Relaxed structures: KBaCoH6

One point defect at a time was put into KBaCoH6: H vacancy; K vacancy; H interstitial. The perfect cell has 36 atoms. Its lattice was held, and the atoms relaxed.

KBaCoH6 (F-43m), relaxed in r2SCAN:
{"group": "F-43m", "cell": {"a": 7.811}, "sites": [["Ba", "4b", 0, 0, 0.5], ["Co", "4d", 0.25, 0.25, 0.75], ["H", "24g", 0.0515, 0.25, 0.75], ["K", "4a", 0, 0, 0]]}

KBaCoH6 (F-43m), relaxed in r2SCAN+rVV10:
{"group": "F-43m", "cell": {"a": 7.761}, "sites": [["Ba", "4b", 0, 0, 0.5], ["Co", "4d", 0.25, 0.25, 0.75], ["H", "24g", 0.0501, 0.25, 0.75], ["K", "4a", 0, 0, 0]]}

A neutral H vacancy in KBaCoH6 (F-43m), 36-atom cell, spin-polarized, relaxed in r2SCAN:
{"group": "Cmm2", "cell": {"a": 11.047, "b": 11.047, "c": 7.811}, "sites": [["Ba", "4d", 0.2461, 0, 0.9987], ["Ba", "4e", 0, 0.255, 0.4997], ["Co", "2a", 0, 0, 0.7563], ["Co", "2b", 0, 0.5, 0.7496], ["Co", "4c", 0.25, 0.25, 0.2521], ["H", "2a", 0, 0, 0.9633], ["H", "2b", 0, 0.5, 0.5502], ["H", "2b", 0, 0.5, 0.9471], ["H", "4c", 0.25, 0.25, 0.0537], ["H", "4c", 0.25, 0.25, 0.4507], ["H", "8f", 0.0993, 0.401, 0.7507], ["H", "8f", 0.1003, 0.0998, 0.74], ["H", "8f", 0.1502, 0.1512, 0.2527], ["H", "8f", 0.1512, 0.3497, 0.2508], ["K", "4d", 0.2475, 0.5, 0.4989], ["K", "4e", 0, 0.2494, 0.9994]]}

A neutral H vacancy in KBaCoH6 (F-43m), 36-atom cell, spin-polarized, relaxed in PBEsol:
{"group": "Cmm2", "cell": {"a": 10.938, "b": 10.938, "c": 7.734}, "sites": [["Ba", "4d", 0.2467, 0, 0.9986], ["Ba", "4e", 0, 0.254, 0.4999], ["Co", "2a", 0, 0, 0.7565], ["Co", "2b", 0, 0.5, 0.7489], ["Co", "4c", 0.25, 0.25, 0.2518], ["H", "2a", 0, 0, 0.9606], ["H", "2b", 0, 0.5, 0.5483], ["H", "2b", 0, 0.5, 0.948], ["H", "4c", 0.25, 0.25, 0.0521], ["H", "4c", 0.25, 0.25, 0.4518], ["H", "8f", 0.1001, 0.4003, 0.7503], ["H", "8f", 0.1008, 0.1005, 0.7429], ["H", "8f", 0.1495, 0.1505, 0.2519], ["H", "8f", 0.1505, 0.3504, 0.2505], ["K", "4d", 0.2483, 0.5, 0.499], ["K", "4e", 0, 0.2497, 0.9993]]}

A neutral H vacancy in KBaCoH6 (F-43m), 36-atom cell, spin-polarized, relaxed in r2SCAN+rVV10:
{"group": "Cmm2", "cell": {"a": 10.976, "b": 10.976, "c": 7.761}, "sites": [["Ba", "4d", 0.2464, 0, 0.9987], ["Ba", "4e", 0, 0.2544, 0.4997], ["Co", "2a", 0, 0, 0.7563], ["Co", "2b", 0, 0.5, 0.7496], ["Co", "4c", 0.25, 0.25, 0.2519], ["H", "2a", 0, 0, 0.9643], ["H", "2b", 0, 0.5, 0.5489], ["H", "2b", 0, 0.5, 0.9486], ["H", "4c", 0.25, 0.25, 0.0522], ["H", "4c", 0.25, 0.25, 0.4518], ["H", "8f", 0.1, 0.4003, 0.7507], ["H", "8f", 0.101, 0.1005, 0.7405], ["H", "8f", 0.1496, 0.1504, 0.2524], ["H", "8f", 0.1505, 0.3503, 0.2506], ["K", "4d", 0.2475, 0.5, 0.4988], ["K", "4e", 0, 0.2494, 0.9994]]}

A neutral K vacancy in KBaCoH6 (F-43m), 36-atom cell, spin-polarized, relaxed in r2SCAN:
{"group": "P-43m", "cell": {"a": 7.811}, "sites": [["Ba", "1b", 0.5, 0.5, 0.5], ["Ba", "3d", 0, 0, 0.5], ["Co", "4e", 0.255, 0.255, 0.745], ["H", "12i", 0.0586, 0.2543, 0.7457], ["H", "12i", 0.2516, 0.2516, 0.5463], ["K", "3c", 0, 0.5, 0.5]]}

A neutral K vacancy in KBaCoH6 (F-43m), 36-atom cell, spin-polarized, relaxed in PBEsol:
{"group": "P-43m", "cell": {"a": 7.734}, "sites": [["Ba", "1b", 0.5, 0.5, 0.5], ["Ba", "3d", 0, 0, 0.5], ["Co", "4e", 0.2554, 0.2554, 0.7446], ["H", "12i", 0.0574, 0.2521, 0.7479], ["H", "12i", 0.2509, 0.2509, 0.544], ["K", "3c", 0, 0.5, 0.5]]}

A neutral K vacancy in KBaCoH6 (F-43m), 36-atom cell, spin-polarized, relaxed in r2SCAN+rVV10:
{"group": "P-43m", "cell": {"a": 7.761}, "sites": [["Ba", "1b", 0.5, 0.5, 0.5], ["Ba", "3d", 0, 0, 0.5], ["Co", "4e", 0.2546, 0.2546, 0.7454], ["H", "12i", 0.0569, 0.2537, 0.7463], ["H", "12i", 0.2513, 0.2513, 0.5452], ["K", "3c", 0, 0.5, 0.5]]}

A neutral H interstitial in KBaCoH6 (F-43m), 36-atom cell, spin-polarized, relaxed in r2SCAN:
37
Lattice="0 0 7.8115 7.8115 0 0 0 7.8115 0" pbc="T T T"
K 0.017 0.017 0.045
K 3.889 3.889 0.045
Ba 3.863 0.043 0.06
Ba 0.043 3.863 0.06
H 5.859 1.953 0.47
H 1.953 5.859 0.471
H 5.857 0.401 2.001
H 4.305 1.954 2.032
Co 5.859 1.953 2.021
H 7.412 1.952 2.032
H 5.86 3.505 2.001
H 1.954 4.305 2.034
H 0.401 5.857 2.003
Co 1.953 5.859 2.022
H 3.505 5.86 2.003
H 1.952 7.412 2.034
H 5.859 1.953 3.572
H 1.953 5.859 3.574
Ba 3.957 3.954 3.934
K 7.713 4.003 3.936
K 4.004 7.715 3.936
Ba 7.761 7.763 3.934
H 2.231 1.634 4.207
H 1.674 2.271 4.207
H 5.859 5.859 4.37
H 1.943 0.385 5.846
H 0.384 1.943 5.838
Co 1.953 1.953 5.803
H 3.521 1.963 5.838
H 1.962 3.521 5.845
H 5.859 4.308 5.94
H 4.308 5.858 5.939
Co 5.859 5.859 5.931
H 7.409 5.859 5.939
H 5.859 7.409 5.94
H 1.953 1.953 7.505
H 5.859 5.859 7.472

A neutral H interstitial in KBaCoH6 (F-43m), 36-atom cell, spin-polarized, relaxed in PBEsol (doubtful):
37
Lattice="0 0 7.7342 7.7342 0 0 0 7.7342 0" pbc="T T T"
K 0.001 0.002 0.052
K 3.866 3.865 0.052
Ba 7.707 3.893 0.072
Ba 3.895 7.708 0.072
H 5.801 1.934 0.43
H 1.934 5.801 0.434
H 5.809 0.38 1.966
H 4.243 1.926 1.993
Co 5.801 1.934 1.982
H 7.359 1.941 1.993
H 5.792 3.487 1.966
H 1.926 4.242 1.999
H 0.379 5.809 1.971
Co 1.934 5.801 1.988
H 3.488 5.793 1.971
H 1.941 7.359 1.999
H 5.801 1.934 3.536
H 1.934 5.801 3.542
Ba 3.937 3.931 3.876
K 7.622 3.972 3.881
K 3.979 7.629 3.881
Ba 7.665 7.671 3.876
H 2.205 1.523 4.296
H 1.662 2.344 4.296
H 5.801 5.801 4.312
Co 1.934 1.934 5.735
H 0.392 1.912 5.817
H 3.475 1.955 5.817
H 1.913 0.4 5.853
H 1.954 3.467 5.853
H 5.797 4.248 5.873
H 4.247 5.797 5.872
Co 5.801 5.801 5.869
H 7.354 5.804 5.872
H 5.804 7.354 5.873
H 1.934 1.934 7.26
H 5.801 5.801 7.419

A neutral H interstitial in KBaCoH6 (F-43m), 36-atom cell, spin-polarized, relaxed in r2SCAN+rVV10:
37
Lattice="0 0 7.7615 7.7615 0 0 0 7.7615 0" pbc="T T T"
K 0.018 0.018 0.046
K 3.863 3.863 0.045
Ba 3.84 0.041 0.06
Ba 0.041 3.84 0.06
H 5.821 1.94 0.456
H 1.94 5.821 0.457
H 5.82 0.388 1.987
H 4.266 1.94 2.021
Co 5.821 1.94 2.008
H 7.376 1.94 2.021
H 5.822 3.493 1.987
H 1.94 4.266 2.021
H 0.388 5.82 1.987
Co 1.94 5.821 2.008
H 3.493 5.822 1.987
H 1.94 7.376 2.021
H 5.821 1.94 3.56
H 1.94 5.821 3.561
Ba 3.93 3.93 3.91
K 7.663 3.979 3.911
K 3.979 7.664 3.911
Ba 7.712 7.712 3.909
H 2.234 1.635 4.17
H 1.646 2.245 4.17
H 5.821 5.821 4.337
H 1.932 0.373 5.806
H 0.372 1.931 5.803
Co 1.94 1.94 5.763
H 3.508 1.95 5.802
H 1.949 3.508 5.805
H 5.821 4.27 5.905
H 4.27 5.821 5.905
Co 5.821 5.821 5.898
H 7.373 5.822 5.905
H 5.822 7.372 5.905
H 5.821 5.821 7.44
H 1.94 1.941 7.458
